Relaxed point defects in HgGa2S4 (I-4)

Each is one defect in a periodic cell, named by the atoms that it adds and removes. Nearby atoms may have rearranged, and its site needn't be the most stable one. Unless it was free, the lattice is the bulk crystal's, which may come from another functional.

One S vacancy (Ga16Hg8S31, charge +2), relaxed in r2SCAN+rVV10:
55
Lattice="-11.0818 0 0 0 -11.0818 0 -5.5409 -5.5409 10.2018" pbc="T T T"
Ga -2.798 -8.341 0.033
Ga -2.793 -2.818 0.03
Ga -8.267 -2.8 0.056
Hg -5.446 -0.114 0.082
S -1.514 -6.969 1.341
S -7.081 -7.038 1.419
S -4.013 -9.61 1.461
S -9.537 -4.062 1.461
S -4.025 -4.082 1.459
S -7.041 -1.502 1.451
S -1.541 -1.518 1.452
Ga -5.541 -8.332 2.563
Ga -11.062 -2.772 2.576
Ga -5.54 -2.79 2.586
Ga -11.502 -8.011 2.946
S -9.797 -12.274 3.644
S -4.278 -12.325 3.696
S -12.397 -9.876 3.682
S -6.864 -9.829 3.66
S -9.813 -6.81 3.709
S -4.285 -6.781 3.674
S -12.342 -4.28 3.714
S -6.828 -4.305 3.704
Hg -8.3 -13.805 5.03
Ga -11.044 -11.087 5.131
Ga -5.584 -11.087 5.095
Hg -8.294 -8.359 5.144
Hg -2.853 -8.289 5.122
Ga -5.549 -5.543 5.125
Hg -2.793 -2.768 5.064
Ga -11.056 -5.484 5.154
S -12.352 -12.354 6.501
S -6.791 -12.38 6.53
S -4.34 -9.776 6.511
S -12.315 -6.841 6.497
S -6.801 -6.824 6.535
S -4.278 -4.261 6.527
S -9.795 -4.206 6.519
S -9.826 -9.808 6.552
Ga -13.865 -11.035 7.574
Ga -13.825 -5.532 7.59
Ga -8.321 -5.522 7.636
Ga -8.308 -11.114 7.663
S -15.1 -12.618 8.745
S -12.435 -15.213 8.764
S -7.015 -15.095 8.812
S -9.599 -12.626 8.806
S -12.585 -9.566 8.781
S -7.042 -9.583 8.806
S -15.026 -7.059 8.802
S -9.564 -7.079 8.78
Ga -13.401 -13.562 9.819
Hg -5.791 -5.9 9.876
Hg -16.525 -11 10.152
Hg -11.033 -11.014 10.153

One S vacancy (Ga16Hg8S31, charge -2), relaxed in r2SCAN+rVV10:
55
Lattice="-11.0818 0 0 0 -11.0818 0 -5.5409 -5.5409 10.2018" pbc="T T T"
Ga -8.373 -2.777 0.004
Ga -2.822 -2.777 0.051
Ga -8.643 -8.097 0.456
Hg -10.65 -10.772 0.585
S -1.383 -7.153 1.321
S -3.999 -9.58 1.385
S -9.588 -4.127 1.388
S -4.071 -4.112 1.411
S -1.531 -1.568 1.404
S -7.045 -1.549 1.404
S -6.924 -6.93 1.497
Ga -10.672 -8.534 1.926
Ga -11.127 -2.846 2.493
Ga -5.452 -8.276 2.551
Ga -5.556 -2.814 2.555
S -6.795 -9.788 3.642
S -12.146 -9.75 3.557
S -9.818 -12.421 3.658
S -4.28 -12.362 3.686
S -9.883 -6.827 3.653
S -12.365 -4.349 3.701
S -4.198 -6.792 3.758
S -6.809 -4.291 3.762
Ga -11.089 -11.095 5.017
Hg -13.591 -8.326 4.97
Hg -8.349 -8.228 4.978
Ga -5.537 -11.057 5.075
Ga -11.092 -5.611 5.126
Hg -8.364 -2.81 5.143
Hg -2.765 -2.822 5.067
Ga -5.522 -5.568 5.159
S -9.806 -9.83 6.427
S -4.223 -9.746 6.402
S -12.349 -12.347 6.463
S -6.789 -12.344 6.489
S -6.815 -6.864 6.515
S -9.864 -4.312 6.549
S -4.302 -4.242 6.55
S -12.402 -6.74 6.624
Ga -8.333 -11.085 7.602
Ga -13.856 -11.043 7.595
Ga -8.303 -5.563 7.689
Ga -13.963 -5.519 7.815
S -7.123 -9.527 8.746
S -7.021 -15.188 8.778
S -9.578 -12.604 8.754
S -15.092 -12.518 8.778
S -12.6 -9.526 8.761
S -9.637 -7.045 8.834
S -15.254 -7.036 8.913
S -12.901 -15.056 9.13
Hg -11.148 -16.529 10.14
Ga -8.252 -13.894 10.126
Hg -11.112 -11.093 10.078
Hg -5.627 -11.052 10.058

One S vacancy (Ga16Hg8S31, charge -1, atomic moments summing to 0.7 μB), relaxed in r2SCAN+rVV10:
55
Lattice="-11.0818 0 0 0 -11.0818 0 -5.5409 -5.5409 10.2018" pbc="T T T"
Ga -8.355 -2.765 0.025
Ga -2.783 -2.751 0.028
Ga -8.62 -8.258 0.323
Hg -10.735 -10.683 0.467
S -4.015 -9.579 1.391
S -1.417 -7.115 1.355
S -9.58 -4.099 1.408
S -4.039 -4.081 1.398
S -7.03 -1.53 1.418
S -1.483 -1.508 1.385
S -7.034 -7.003 1.48
Ga -10.788 -8.499 2.094
Ga -5.508 -8.302 2.541
Ga -11.107 -2.809 2.51
Ga -5.527 -2.796 2.556
S -12.192 -9.789 3.572
S -9.833 -6.875 3.608
S -9.808 -12.376 3.661
S -4.263 -12.35 3.698
S -6.81 -9.819 3.663
S -4.237 -6.8 3.709
S -12.353 -4.332 3.686
S -6.802 -4.291 3.721
Hg -13.691 -8.34 4.953
Hg -8.322 -8.267 5.032
Ga -11.073 -11.086 5.056
Ga -5.54 -11.074 5.098
Ga -11.083 -5.633 5.076
Ga -5.527 -5.561 5.129
Hg -13.835 -2.809 5.075
Hg -8.338 -2.797 5.105
S -4.227 -9.769 6.44
S -12.34 -12.351 6.485
S -6.809 -12.349 6.503
S -9.821 -9.804 6.469
S -6.791 -6.853 6.517
S -9.832 -4.336 6.493
S -4.288 -4.257 6.526
S -12.388 -6.792 6.564
Ga -13.858 -11.073 7.633
Ga -8.337 -11.075 7.629
Ga -8.284 -5.559 7.681
Ga -13.913 -5.527 7.746
S -7.086 -9.526 8.749
S -7.021 -15.152 8.804
S -15.139 -12.56 8.794
S -9.603 -12.589 8.776
S -12.614 -9.537 8.784
S -9.613 -7.043 8.813
S -12.811 -15.069 9.035
S -15.22 -6.945 8.968
Hg -5.605 -11.039 10.1
Hg -11.119 -16.572 10.159
Ga -8.286 -13.863 10.152
Hg -11.137 -11.097 10.155

One Ga vacancy (Ga15Hg8S32, charge -3), relaxed in r2SCAN+rVV10:
55
Lattice="-11.0818 0 0 0 -11.0818 0 -5.5409 -5.5409 10.2018" pbc="T T T"
Ga -2.763 -8.306 0.047
Hg -0.013 -5.539 0.005
Ga -8.329 -2.772 0.041
Hg -11.097 -11.072 0.068
S -9.546 -9.564 1.405
S -4.041 -9.595 1.433
S -7.02 -7.037 1.368
S -1.494 -7.034 1.43
S -9.571 -4.072 1.423
S -4.054 -4.06 1.365
S -7.032 -1.506 1.432
S -1.524 -1.535 1.402
Ga -11.105 -8.346 2.626
Ga -5.563 -8.315 2.582
Ga -11.051 -2.764 2.614
Ga -5.512 -2.784 2.581
S -4.253 -12.365 3.721
S -10.034 -12.273 3.734
S -6.837 -9.786 3.734
S -9.782 -6.77 3.689
S -4.28 -6.808 3.715
S -12.393 -4.307 3.693
S -6.812 -4.265 3.726
S -12.123 -9.897 3.784
Hg -2.707 -8.535 4.842
Hg -8.399 -13.614 4.869
Ga -5.545 -11.083 5.104
Ga -11.087 -5.542 5.111
Ga -5.546 -5.543 5.124
Hg -13.635 -13.734 5.241
Hg -8.544 -8.395 5.265
S -6.769 -12.399 6.504
S -12.307 -12.188 6.517
S -9.851 -10.001 6.485
S -4.308 -9.775 6.498
S -12.378 -6.844 6.464
S -6.818 -6.82 6.507
S -9.778 -4.25 6.462
S -4.25 -4.271 6.488
Ga -13.871 -11.121 7.588
Ga -8.291 -11.042 7.587
Ga -13.842 -5.565 7.613
Ga -8.313 -5.519 7.621
S -12.581 -15.108 8.771
S -7.045 -15.114 8.823
S -15.17 -12.593 8.81
S -9.525 -12.603 8.803
S -7 -9.561 8.802
S -12.646 -9.542 8.79
S -15.126 -7.028 8.83
S -9.588 -7.042 8.779
Hg -11.098 -11.077 10.037
Ga -13.861 -13.843 10.183
Ga -8.308 -8.319 10.182
Hg -11.097 -5.538 10.174

One Ga vacancy (Ga15Hg8S32, charge -2, atomic moments summing to 0.7 μB), relaxed in r2SCAN+rVV10:
55
Lattice="-11.0818 0 0 0 -11.0818 0 -5.5409 -5.5409 10.2018" pbc="T T T"
Hg -11.085 -11.072 0.034
Ga -2.771 -8.307 0.035
Hg -0.013 -5.531 0.005
Ga -8.325 -2.775 0.025
Ga -2.764 -2.775 0.004
S -9.553 -9.573 1.407
S -4.041 -9.595 1.432
S -7.028 -7.032 1.377
S -1.488 -7.05 1.426
S -4.05 -4.059 1.387
S -9.592 -4.03 1.431
S -7.049 -1.502 1.432
S -1.519 -1.504 1.418
Ga -11.085 -8.338 2.632
Ga -5.565 -8.313 2.571
Ga -5.524 -2.782 2.574
Ga -11.076 -2.738 2.642
S -4.265 -12.359 3.71
S -6.836 -9.795 3.722
S -9.775 -6.756 3.689
S -4.284 -6.793 3.7
S -12.39 -4.291 3.703
S -6.815 -4.287 3.711
S -9.963 -12.269 3.795
S -12.093 -9.869 3.862
Hg -2.727 -8.477 4.82
Hg -8.375 -13.731 4.916
Ga -5.545 -11.081 5.107
Ga -11.089 -5.542 5.11
Ga -5.549 -5.548 5.128
Hg -13.739 -13.769 5.232
Hg -8.467 -8.366 5.23
S -9.842 -9.997 6.401
S -6.776 -12.396 6.501
S -12.31 -12.247 6.471
S -4.293 -9.776 6.486
S -12.378 -6.843 6.46
S -6.814 -6.826 6.519
S -9.795 -4.258 6.486
S -4.276 -4.271 6.508
Ga -13.846 -11.105 7.565
Ga -8.299 -11.061 7.579
Ga -13.841 -5.565 7.613
Ga -8.321 -5.531 7.635
S -12.587 -15.107 8.773
S -7.049 -15.116 8.815
S -15.14 -12.567 8.806
S -9.544 -12.599 8.793
S -7.027 -9.565 8.798
S -12.618 -9.545 8.779
S -9.594 -7.063 8.785
S -15.125 -7.037 8.814
Hg -11.095 -11.077 10.073
Ga -13.863 -13.841 10.189
Hg -11.101 -5.54 10.173

One interstitial S atom (Ga16Hg8S33, charge -2), loosely relaxed in r2SCAN+rVV10:
57
Lattice="-11.0818 0 0 0 -11.0818 0 -5.5409 -5.5409 10.2018" pbc="T T T"
Hg -5.422 -11.071 0.003
Ga -2.779 -8.269 0.025
Hg -5.515 -5.49 -0.001
Ga -8.251 -8.332 0.105
Hg -0.2 -11.135 0.175
S -0.477 -3.373 0.222
Ga -8.294 -2.855 0.236
S -3.939 -4.018 1.331
S -9.592 -9.57 1.445
S -1.469 -6.978 1.352
S -6.913 -1.456 1.445
S -4.041 -9.513 1.467
S -7.031 -6.997 1.484
S -1.907 -1.143 1.593
S -9.093 -4.197 1.828
Ga -11.121 -2.931 2.361
Ga -5.394 -2.741 2.53
Ga -11.106 -8.263 2.558
Ga -5.533 -8.265 2.637
S -9.972 -12.377 3.502
S -12.515 -9.743 3.599
S -12.389 -4.349 3.685
S -6.589 -4.278 3.72
S -4.241 -12.313 3.796
S -6.809 -9.782 3.776
S -9.815 -6.873 3.814
S -4.202 -6.786 3.763
Hg -8.394 -2.824 4.744
Ga -11.3 -11.164 4.875
Ga -11.1 -5.549 5.127
Hg -2.789 -2.879 5.091
Ga -5.606 -11.122 5.183
Hg -13.85 -8.326 5.219
Ga -5.428 -5.507 5.195
Hg -8.331 -8.431 5.361
S -10.111 -9.97 6.318
S -6.94 -12.509 6.383
S -9.811 -4.2 6.428
S -12.39 -12.406 6.451
S -6.776 -6.727 6.523
S -4.312 -9.84 6.595
S -12.327 -6.811 6.592
S -4.212 -4.282 6.651
Ga -8.562 -11.261 7.436
Ga -8.303 -5.44 7.618
Ga -13.815 -11.095 7.654
Ga -13.783 -5.546 7.821
S -7.479 -9.514 8.094
S -9.565 -6.974 8.724
S -7.041 -15.042 8.804
S -15.043 -12.696 8.766
S -9.713 -12.683 8.807
S -12.614 -9.556 8.834
S -12.497 -15.054 8.858
S -15.042 -6.969 9.035
Hg -16.398 -11.149 10.032
Ga -8.185 -8.245 10.123

One interstitial S atom (Ga16Hg8S33, charge -1, atomic moments summing to 0.7 μB), loosely relaxed in r2SCAN+rVV10:
57
Lattice="-11.0818 0 0 0 -11.0818 0 -5.5409 -5.5409 10.2018" pbc="T T T"
Hg -5.488 -11.036 0.038
Hg -5.518 -5.491 0.001
Ga -2.715 -2.624 0.031
Ga -8.255 -8.353 0.075
Ga -2.761 -8.313 0.053
Ga -8.283 -2.819 0.119
Hg -0.104 -0.049 0.068
Hg -10.716 -5.797 0.227
S -9.571 -9.605 1.447
S -3.98 -3.995 1.372
S -6.987 -1.456 1.435
S -4.021 -9.55 1.497
S -7.025 -7.017 1.455
S -1.486 -7.045 1.453
S -1.752 -1.171 1.616
S -9.227 -4.127 1.705
Ga -11.211 -2.836 2.25
Ga -5.472 -2.732 2.546
Ga -11.091 -8.349 2.607
Ga -5.53 -8.276 2.634
S -9.95 -12.39 3.537
S -12.387 -4.32 3.623
S -12.469 -9.784 3.705
S -6.691 -4.264 3.707
S -4.259 -12.31 3.759
S -6.807 -9.799 3.767
S -9.816 -6.846 3.761
S -4.235 -6.771 3.759
Hg -8.401 -2.765 4.842
Ga -11.219 -11.19 4.968
Hg -2.76 -2.845 5.037
Ga -11.105 -5.514 5.084
Ga -5.582 -11.114 5.18
Hg -8.354 -8.376 5.238
Hg -13.884 -8.302 5.213
Ga -5.479 -5.479 5.173
S -6.854 -12.515 6.443
S -9.978 -9.977 6.383
S -9.832 -4.201 6.444
S -12.374 -12.424 6.497
S -12.318 -6.794 6.545
S -6.812 -6.725 6.504
S -4.314 -9.84 6.601
S -4.223 -4.244 6.597
Ga -8.446 -11.286 7.51
Ga -8.332 -5.45 7.628
Ga -13.825 -11.107 7.661
Ga -13.786 -5.518 7.741
S -7.501 -9.396 8.133
S -12.5 -15.063 8.831
S -7.034 -15.064 8.81
S -15.057 -12.689 8.785
S -9.653 -12.67 8.847
S -12.584 -9.56 8.801
S -9.594 -6.947 8.795
S -15.055 -6.99 8.917
S -6.121 -9.078 10.129

One interstitial Hg atom (Ga16Hg9S32, charge +2), loosely relaxed in r2SCAN+rVV10:
57
Lattice="-11.0818 0 0 0 -11.0818 0 -5.5409 -5.5409 10.2018" pbc="T T T"
Ga -8.314 -8.308 0.019
Ga -8.288 -2.722 0.012
S -1.316 -7.089 1.202
S -4.214 -3.915 1.181
S -9.536 -9.613 1.419
S -3.993 -9.567 1.406
S -7.06 -7.004 1.431
S -9.525 -4.031 1.429
S -1.502 -1.46 1.408
S -7.067 -1.405 1.406
Ga -5.564 -8.344 2.489
Hg -2.771 -5.477 2.506
Ga -11.007 -2.68 2.49
Ga -11.005 -8.332 2.583
Ga -5.597 -2.671 2.58
S -4.252 -12.263 3.642
S -12.349 -9.823 3.646
S -9.754 -12.275 3.664
S -6.832 -9.811 3.671
S -9.793 -6.745 3.666
S -6.796 -4.259 3.673
S -4.334 -6.928 3.873
S -12.249 -4.081 3.88
Hg -8.31 -13.811 5.077
Ga -11.054 -11.06 5.082
Ga -5.544 -11.038 5.091
Hg -8.294 -8.277 5.068
Hg -2.909 -13.659 5.225
Hg -13.691 -8.427 5.227
Ga -11.009 -5.561 5.165
Ga -5.582 -5.46 5.167
S -12.294 -12.328 6.522
S -6.769 -12.343 6.498
S -9.815 -9.764 6.487
S -4.286 -9.782 6.522
S -12.313 -6.793 6.542
S -6.791 -6.809 6.518
S -9.797 -4.215 6.515
S -4.262 -4.232 6.535
Ga -13.835 -11.056 7.629
Ga -8.29 -11.044 7.591
Ga -8.293 -5.51 7.625
Ga -13.83 -5.508 7.678
S -7.007 -15.08 8.747
S -9.552 -12.572 8.742
S -7.035 -9.509 8.743
S -12.558 -15.051 8.784
S -15.096 -12.592 8.763
S -12.582 -9.507 8.756
S -15.116 -7.034 8.785
S -9.585 -7.006 8.756
Hg -11.247 -11.237 9.97
Hg -16.454 -10.886 9.981
Hg -5.526 -16.582 10.146
Ga -8.331 -13.882 10.134
Ga -8.257 -8.208 10.133
Hg -11.076 -5.51 10.146

One interstitial Ga atom (Ga17Hg8S32, charge +3), loosely relaxed in r2SCAN+rVV10:
57
Lattice="-11.0818 0 0 0 -11.0818 0 -5.5409 -5.5409 10.2018" pbc="T T T"
Ga -8.328 -8.32 0.052
Ga -8.306 -2.768 0.055
S -1.469 -6.984 1.305
S -4.064 -4.1 1.309
S -9.609 -9.59 1.435
S -3.992 -9.59 1.411
S -7.007 -1.505 1.428
S -1.542 -1.502 1.413
S -7.066 -7.009 1.461
S -9.555 -4.092 1.461
Ga -5.545 -8.346 2.471
Ga -2.767 -5.544 2.547
Ga -11.074 -2.75 2.47
Ga -11.057 -8.328 2.629
Ga -5.564 -2.759 2.632
S -4.235 -12.308 3.639
S -12.394 -9.849 3.646
S -9.828 -12.37 3.668
S -6.798 -9.789 3.681
S -9.82 -6.76 3.686
S -6.811 -4.313 3.693
S -4.214 -6.831 3.796
S -12.413 -4.252 3.801
Ga -11.081 -11.092 5.074
Ga -5.542 -11.076 5.078
Hg -8.303 -8.3 5.078
Hg -8.336 -2.77 5.086
Ga -11.057 -5.63 5.195
Ga -5.573 -5.457 5.192
Hg -2.945 -13.681 5.28
Hg -13.69 -8.468 5.277
S -12.311 -12.362 6.528
S -6.782 -12.378 6.477
S -9.836 -9.792 6.47
S -4.301 -9.811 6.527
S -6.781 -6.831 6.52
S -9.837 -4.262 6.518
S -12.334 -6.842 6.601
S -4.273 -4.258 6.59
Ga -13.85 -11.087 7.649
Ga -8.312 -11.084 7.561
Ga -8.307 -5.542 7.644
Ga -13.846 -5.544 7.735
S -9.593 -12.597 8.715
S -7.039 -9.55 8.702
S -12.572 -15.079 8.828
S -7.032 -15.082 8.775
S -15.122 -12.624 8.785
S -12.595 -9.539 8.785
S -15.136 -7.07 8.836
S -9.592 -7.068 8.781
Hg -11.262 -11.267 9.974
Hg -16.457 -10.886 9.956
Ga -8.391 -13.881 10.126
Ga -8.236 -8.28 10.127
Hg -11.084 -5.55 10.158
Hg -5.557 -5.524 10.162

One interstitial Ga atom (Ga17Hg8S32, charge +1), relaxed in r2SCAN+rVV10:
57
Lattice="-11.0818 0 0 0 -11.0818 0 -5.5409 -5.5409 10.2018" pbc="T T T"
Hg -11.103 -11.059 0.047
Ga -8.371 -8.336 0.042
Hg -11.069 -5.557 0.043
Hg -5.607 -10.987 0.063
Ga -2.721 -8.29 0.054
Hg -5.506 -5.619 0.063
Ga -8.415 -2.798 0.055
Ga -2.665 -2.742 0.088
S -4.001 -9.583 1.445
S -7.083 -7.054 1.434
S -4.026 -4.024 1.394
S -7.064 -1.523 1.379
S -9.556 -9.622 1.502
S -1.508 -7.016 1.503
S -9.591 -4.077 1.499
S -1.457 -1.479 1.521
Ga -5.547 -2.771 2.545
Ga -11.072 -8.318 2.599
Ga -5.543 -8.314 2.55
Ga -11.055 -2.774 2.643
S -9.801 -12.304 3.749
S -4.293 -12.321 3.677
S -12.356 -9.833 3.739
S -6.849 -9.823 3.671
S -9.793 -6.788 3.734
S -4.244 -6.791 3.663
S -6.808 -4.286 3.689
S -12.328 -4.31 3.751
Hg -2.878 -8.413 5.047
Hg -2.789 -2.775 5.017
Ga -5.601 -11.089 5.083
Hg -8.23 -8.229 5.078
Ga -5.492 -5.534 5.075
Hg -8.303 -2.762 5.068
Ga -11.138 -11.113 5.168
Ga -11.01 -5.517 5.165
S -6.823 -12.351 6.524
S -4.351 -9.852 6.522
S -9.791 -9.798 6.512
S -12.382 -6.827 6.483
S -6.716 -6.792 6.523
S -4.255 -4.269 6.497
S -12.381 -12.424 6.554
S -9.767 -4.227 6.574
Ga -14.087 -11.327 7.611
Ga -8.052 -5.318 7.617
Ga -8.28 -11.071 7.722
Ga -13.884 -5.548 7.692
Ga -11.076 -8.282 8.329
S -12.611 -15.099 8.8
S -6.837 -14.911 8.825
S -15.332 -12.788 8.82
S -9.562 -12.596 8.821
S -7.005 -9.537 8.825
S -15.165 -7.067 8.812
S -12.928 -9.936 8.962
S -9.211 -6.655 9.013

One interstitial Ga atom (Ga17Hg8S32, charge +2, atomic moments summing to 0.7 μB), relaxed in r2SCAN+rVV10:
57
Lattice="-11.0818 0 0 0 -11.0818 0 -5.5409 -5.5409 10.2018" pbc="T T T"
Ga -8.344 -8.323 0.04
Ga -2.739 -8.301 0.042
Hg -11.073 -5.544 0.033
Hg -11.106 -11.068 0.052
Hg -5.657 -10.943 0.142
Hg -5.451 -5.657 0.136
Ga -2.709 -2.809 0.123
Ga -8.377 -2.729 0.114
S -9.556 -9.612 1.474
S -3.995 -9.586 1.459
S -7.076 -7.047 1.455
S -1.518 -7.01 1.466
S -9.566 -4.077 1.479
S -4.03 -4.055 1.474
S -7.049 -1.493 1.468
S -1.494 -1.488 1.492
Ga -11.08 -8.308 2.561
Ga -5.537 -8.316 2.571
Ga -11.07 -2.788 2.606
Ga -5.539 -2.771 2.618
S -9.806 -12.329 3.722
S -4.267 -12.316 3.727
S -12.359 -9.83 3.702
S -6.817 -9.842 3.702
S -9.808 -6.775 3.7
S -4.268 -6.776 3.7
S -12.357 -4.3 3.737
S -6.818 -4.292 3.74
Hg -2.929 -8.462 4.973
Hg -8.162 -8.156 4.971
Hg -8.314 -13.84 5.096
Ga -11.148 -11.134 5.103
Ga -5.567 -11.094 5.145
Ga -11.019 -5.498 5.122
Ga -5.519 -5.534 5.148
Hg -2.781 -2.775 5.078
S -9.741 -9.813 6.421
S -12.402 -6.837 6.453
S -4.261 -4.258 6.542
S -12.338 -12.39 6.563
S -6.808 -12.373 6.553
S -4.326 -9.809 6.574
S -6.752 -6.822 6.58
S -9.816 -4.242 6.572
Ga -13.962 -11.208 7.627
Ga -8.191 -5.418 7.638
Ga -8.265 -11.098 7.737
Ga -13.893 -5.531 7.733
Ga -11.05 -8.325 7.856
S -12.586 -15.088 8.794
S -6.943 -15.022 8.824
S -15.217 -12.673 8.824
S -9.583 -12.605 8.808
S -7.032 -9.536 8.828
S -15.143 -7.068 8.836
S -12.727 -9.747 8.961
S -9.435 -6.847 8.989

S in place of one Hg atom (Ga16Hg7S33, charge +2), loosely relaxed in r2SCAN+rVV10:
56
Lattice="-11.0818 0 0 0 -11.0818 0 -5.5409 -5.5409 10.2018" pbc="T T T"
S -11.015 -10.991 0.137
Ga -2.738 -8.283 0.156
Ga -8.335 -2.82 0.195
S -9.527 -9.467 1.283
S -4.024 -9.646 1.407
S -7.055 -7.005 1.39
S -1.463 -6.971 1.45
S -4.056 -4.119 1.402
S -1.616 -1.607 1.382
S -7.043 -1.446 1.419
S -9.637 -4.109 1.47
Ga -5.537 -8.323 2.518
Ga -5.534 -2.776 2.536
Ga -11.074 -8.26 2.602
Ga -11.166 -2.814 2.582
S -9.86 -12.347 3.645
S -4.265 -12.309 3.643
S -12.334 -9.829 3.649
S -6.827 -9.838 3.642
S -4.254 -6.785 3.618
S -6.834 -4.298 3.64
S -9.803 -6.803 3.789
S -12.368 -4.321 3.808
Hg -2.77 -8.297 5.001
Ga -5.539 -5.548 5.037
Hg -8.33 -2.766 4.997
Hg -2.769 -13.763 5.057
Ga -11.079 -11.083 5.103
Ga -5.549 -11.079 5.085
Hg -8.299 -8.39 5.094
Ga -11.077 -5.551 5.243
S -4.377 -4.165 6.446
S -6.783 -12.416 6.473
S -12.346 -12.315 6.535
S -9.821 -9.844 6.54
S -4.308 -9.734 6.467
S -6.675 -6.924 6.472
S -12.469 -6.799 6.61
S -9.662 -4.321 6.598
Ga -8.282 -11.145 7.614
Ga -13.887 -11.005 7.593
Ga -8.217 -5.759 7.61
Ga -13.904 -5.319 7.565
S -12.524 -15.038 8.725
S -15.138 -12.56 8.705
S -7.038 -9.591 8.734
S -9.495 -12.699 8.798
S -12.69 -9.462 8.808
S -9.592 -7.124 8.767
S -6.755 -15.382 9.035
S -15.362 -6.657 9.075
Ga -13.775 -13.719 10.076
Hg -11.087 -11.089 10.131
Hg -5.537 -11.075 10.102
Hg -11.078 -5.554 10.095
Ga -8.353 -8.433 10.17

S in place of one Hg atom (Ga16Hg7S33, charge +1, atomic moments summing to 0.7 μB), relaxed in r2SCAN+rVV10:
56
Lattice="-11.0818 0 0 0 -11.0818 0 -5.5409 -5.5409 10.2018" pbc="T T T"
S -10.552 -10.985 0.177
Ga -8.284 -2.846 0.207
S -9.375 -9.622 1.325
S -4.057 -9.597 1.414
S -1.486 -7.088 1.353
S -7.075 -7.002 1.403
S -4.042 -4.083 1.419
S -1.591 -1.519 1.369
S -9.647 -4.098 1.467
S -7.021 -1.491 1.493
Ga -11.122 -8.355 2.534
Ga -5.553 -8.3 2.538
Ga -11.206 -2.777 2.53
Ga -5.499 -2.786 2.605
S -12.366 -9.885 3.636
S -9.87 -12.367 3.66
S -4.251 -12.308 3.71
S -6.827 -9.809 3.689
S -9.831 -6.874 3.669
S -4.278 -6.771 3.666
S -12.419 -4.34 3.697
S -6.811 -4.293 3.706
Hg -2.796 -8.337 4.985
Hg -8.357 -2.78 5.043
Hg -2.759 -13.833 5.077
Ga -11.083 -11.093 5.101
Ga -5.561 -11.072 5.12
Hg -8.29 -8.309 5.133
Ga -11.116 -5.591 5.09
Ga -5.55 -5.556 5.126
S -6.83 -12.375 6.491
S -12.36 -12.326 6.528
S -9.846 -9.803 6.503
S -4.307 -9.744 6.512
S -12.414 -6.85 6.528
S -9.814 -4.332 6.465
S -4.319 -4.219 6.528
S -6.761 -6.853 6.551
Ga -8.345 -11.106 7.629
Ga -13.886 -11.034 7.624
Ga -13.78 -5.372 7.563
Ga -8.312 -5.583 7.666
S -12.437 -15.055 8.735
S -15.135 -12.592 8.745
S -7.074 -15.102 8.75
S -9.633 -12.6 8.783
S -7.072 -9.583 8.762
S -12.664 -9.485 8.81
S -9.625 -7.107 8.757
S -15.053 -6.712 9.135
Ga -13.718 -13.754 10.062
Hg -5.575 -11.079 10.123
Ga -8.351 -13.895 10.172
Hg -11.089 -11.035 10.17
Ga -8.344 -8.343 10.199
Hg -11.051 -5.602 10.191

S in place of one Ga atom (Ga15Hg8S33, charge +3), relaxed in r2SCAN+rVV10:
56
Lattice="-11.0818 0 0 0 -11.0818 0 -5.5409 -5.5409 10.2018" pbc="T T T"
Ga -2.786 -8.359 0.014
Ga -8.265 -8.324 0.016
Ga -2.82 -2.755 0.02
Ga -8.308 -2.718 0.009
Hg -5.549 -5.537 0.071
S -9.528 -9.666 1.389
S -1.486 -7.108 1.428
S -9.593 -3.98 1.433
S -7.107 -1.419 1.44
S -1.548 -1.415 1.389
S -3.97 -9.663 1.454
S -7.035 -7.062 1.452
S -4.045 -4.023 1.456
Ga -5.501 -8.364 2.525
Ga -10.978 -8.336 2.477
Ga -11.182 -2.744 2.471
Ga -5.591 -2.723 2.52
S -9.827 -6.76 3.642
S -4.275 -6.769 3.648
S -4.285 -12.305 3.686
S -6.811 -9.856 3.694
S -12.335 -4.294 3.658
S -6.83 -4.296 3.66
S -9.889 -12.223 3.885
S -12.264 -9.902 3.896
Hg -8.11 -8.069 4.828
Hg -3.011 -3.022 4.819
S -11.07 -11.075 5.111
Ga -5.548 -11.087 5.138
Ga -11.084 -5.542 5.109
Ga -5.553 -5.543 5.117
Hg -2.988 -8.102 5.295
Hg -8.129 -2.95 5.291
S -12.226 -12.261 6.307
S -9.9 -9.901 6.312
S -12.309 -6.829 6.526
S -6.786 -6.838 6.548
S -9.846 -4.271 6.529
S -4.299 -4.262 6.547
S -6.785 -12.367 6.568
S -4.28 -9.818 6.55
Ga -8.335 -11.197 7.734
Ga -13.813 -10.974 7.728
Ga -8.344 -5.579 7.676
Ga -13.808 -5.509 7.669
S -12.526 -15.046 8.749
S -7.067 -15.107 8.757
S -15.04 -12.569 8.775
S -9.665 -12.642 8.827
S -7.123 -9.58 8.769
S -12.503 -9.511 8.823
S -9.646 -7.105 8.762
S -15.104 -7.044 8.753
Hg -5.543 -5.534 10.081
Hg -5.546 -11.078 10.164
Hg -11.086 -5.53 10.17
